Relaxed surfaces of Na4CuSc2ZrIn3S12 (C2/m)

Miller indices refer to the conventional cell with roughly a = 13.0 Å, b = 7.5 Å, c = 19.6 Å, beta = 102.8°. A slab's termination, or an adsorbate's site, needn't be the most stable one. Unless it was free, the lattice is the bulk crystal's, which may come from another functional.

A (001) slab with H2O added as an adsorbate (Cu2H2In6Na8OS24Sc4Zr2), relaxed in r2SCAN+rVV10 with the first 25 atoms held:
49
Lattice="7.5245 0 0 3.7204 6.5404 0 0 0 32.8413" pbc="T T F"
Cu 1.967 1.144 6.568
S 0.101 0.059 7.147
S 3.855 0.082 7.105
S 1.977 3.311 7.105
S 5.736 3.336 7.185
Zr 3.88 2.257 8.423
Sc 7.604 2.244 8.537
Sc 5.71 5.5 8.537
In 9.501 5.526 8.67
S 2.004 1.166 10.003
S 5.728 1.202 10.043
S 3.877 4.385 10.043
S 7.606 4.424 10.02
Na 0.126 0.073 11.841
Na 3.859 0.069 11.843
Na 1.968 3.32 11.843
Na 5.747 3.343 11.896
S 3.856 2.243 13.698
S 7.622 2.243 13.697
S 5.718 5.516 13.697
S 9.48 5.514 13.693
In 1.983 1.154 15.171
In 5.746 1.154 15.171
In 3.844 4.424 15.171
In 7.606 4.424 15.171
S 0.111 0.065 16.642
S 3.869 0.066 16.645
S 1.97 3.331 16.644
S 5.733 3.334 16.649
Na 9.462 5.503 18.444
Na 3.846 2.239 18.499
Na 7.636 2.237 18.497
Na 5.718 5.527 18.5
S 1.973 1.146 20.347
S 5.773 1.096 20.293
S 7.608 4.419 20.328
S 3.797 4.476 20.29
In 5.692 3.319 21.65
Sc 3.895 0.066 21.803
Sc 1.982 3.347 21.819
Zr 0.12 0.071 21.921
S 7.649 2.229 23.241
S 3.879 2.254 23.173
S 5.72 5.524 23.221
S 9.486 5.523 23.169
Cu 1.945 1.132 23.923
H 3.531 1.529 25.775
O 2.706 1.039 25.896
H 2.979 0.123 26.027

A (001) slab with H2O added as an adsorbate (Cu2H2In6Na8OS24Sc4Zr2), relaxed in HSE06+D4 with the first 25 atoms held:
49
Lattice="7.5245 0 0 3.7204 6.5404 0 0 0 32.8413" pbc="T T F"
Cu 1.967 1.144 6.568
S 0.101 0.059 7.147
S 3.855 0.082 7.105
S 1.977 3.311 7.105
S 5.736 3.336 7.185
Zr 3.88 2.257 8.423
Sc 7.604 2.244 8.537
Sc 5.71 5.5 8.537
In 9.501 5.526 8.67
S 2.004 1.166 10.003
S 5.728 1.202 10.043
S 3.877 4.385 10.043
S 7.606 4.424 10.02
Na 0.126 0.073 11.841
Na 3.859 0.069 11.843
Na 1.968 3.32 11.843
Na 5.747 3.343 11.896
S 3.856 2.243 13.698
S 7.622 2.243 13.697
S 5.718 5.516 13.697
S 9.48 5.514 13.693
In 1.983 1.154 15.171
In 5.746 1.154 15.171
In 3.844 4.424 15.171
In 7.606 4.424 15.171
S 0.111 0.065 16.62
S 3.869 0.065 16.625
S 1.97 3.331 16.624
S 5.733 3.334 16.629
Na 9.46 5.502 18.412
Na 3.846 2.239 18.468
Na 7.639 2.235 18.466
Na 5.717 5.531 18.469
S 5.781 1.095 20.243
S 3.797 4.481 20.24
S 1.975 1.148 20.305
S 7.597 4.412 20.288
In 5.685 3.315 21.585
Sc 3.9 0.072 21.741
Sc 1.988 3.348 21.756
Zr 0.13 0.074 21.868
S 3.895 2.264 23.085
S 5.724 5.521 23.132
S 9.492 5.527 23.09
S 7.651 2.229 23.157
Cu 1.932 1.126 23.917
H 3.636 1.513 25.677
O 2.821 1.029 25.853
H 3.093 0.116 25.983
